Relaxed surfaces of InGaO2 (R-3m)

Miller indices refer to the conventional cell with roughly a = 3.0 Å, c = 19.7 Å. A slab's termination, or an adsorbate's site, needn't be the most stable one. Unless it was free, the lattice is the bulk crystal's, which may come from another functional.

A (0001) slab (4 Ga, 4 In and 8 O atoms), relaxed in RPBE:
16
Lattice="3.0657 0 0 0 5.3099 0 0 0 27.6947" pbc="T T F"
In 0 1.425 7.634
O 1.533 2.598 9.431
O 0 0.05 9.483
Ga 0 3.547 10.441
Ga 1.533 0.88 10.576
O 1.533 4.401 11.509
O 0 1.79 11.562
In 1.533 4.418 13.835
In 0 1.777 13.859
O 1.533 4.404 16.133
O 0 1.794 16.186
Ga 0 0.005 17.119
Ga 1.533 2.648 17.254
O 1.533 0.835 18.211
O 0 3.597 18.264
In 1.533 4.77 20.06

A (0001) slab with C added as an adsorbate (1 C, 8 Ga, 8 In and 16 O atoms), relaxed in RPBE with the first 22 atoms held:
33
Lattice="3.0657 5.3099 0 -3.0657 5.3099 0 0 0 27.6947" pbc="T T F"
In 0 1.425 6.384
In 0 6.735 6.384
O 0 0.05 8.233
O 0 5.36 8.233
O -1.533 7.908 8.181
O 1.533 7.908 8.181
Ga 0 3.547 9.191
Ga 0 8.857 9.191
Ga -1.533 6.19 9.326
Ga 1.533 6.19 9.326
O 0 1.79 10.312
O -1.533 4.401 10.259
O 1.533 4.401 10.259
O 0 7.1 10.312
In 0 1.777 12.609
In -1.533 4.418 12.585
In 1.533 4.418 12.585
In 0 7.087 12.609
O 0 1.794 14.936
O -1.533 4.404 14.883
O 1.533 4.404 14.883
O 0 7.104 14.936
Ga 0 5.366 15.792
Ga -1.461 7.936 15.942
Ga 1.461 7.936 15.942
Ga 0 10.598 15.954
O -1.514 6.145 16.935
O 1.514 6.145 16.935
O 0 8.858 16.937
O 0 3.512 17.267
C 0 3.714 18.547
In -1.571 5.452 19.16
In 1.571 5.452 19.16

A (0001) slab with In beyond the crystal's formula (2 Ga, 3 In and 4 O atoms), relaxed in r2SCAN:
9
Lattice="2.992 0 0 -1.496 2.5911 0 0 0 27.4079" pbc="T T F"
In 0 0 7.164
O 0 0 9.368
Ga 1.496 0.864 10.408
O 0 1.727 11.4
In 0 1.727 13.704
O 0 1.727 16.008
Ga 0 0 16.999
O 1.496 0.864 18.04
In 1.496 0.864 20.243

A (0001) slab (4 Ga, 4 In and 8 O atoms), relaxed in r2SCAN:
16
Lattice="2.992 0 0 0 5.1823 0 0 0 27.4079" pbc="T T F"
In 0 1.425 7.624
O 0 0.052 9.427
O 1.496 2.538 9.369
Ga 0 3.468 10.362
Ga 1.496 0.861 10.503
O 1.496 4.296 11.423
O 0 1.755 11.468
In 0 1.735 13.718
In 1.496 4.311 13.69
O 1.496 4.291 15.94
O 0 1.75 15.985
Ga 0 0.003 16.905
Ga 1.496 2.578 17.046
O 1.496 0.811 17.981
O 0 3.508 18.039
In 1.496 4.621 19.784
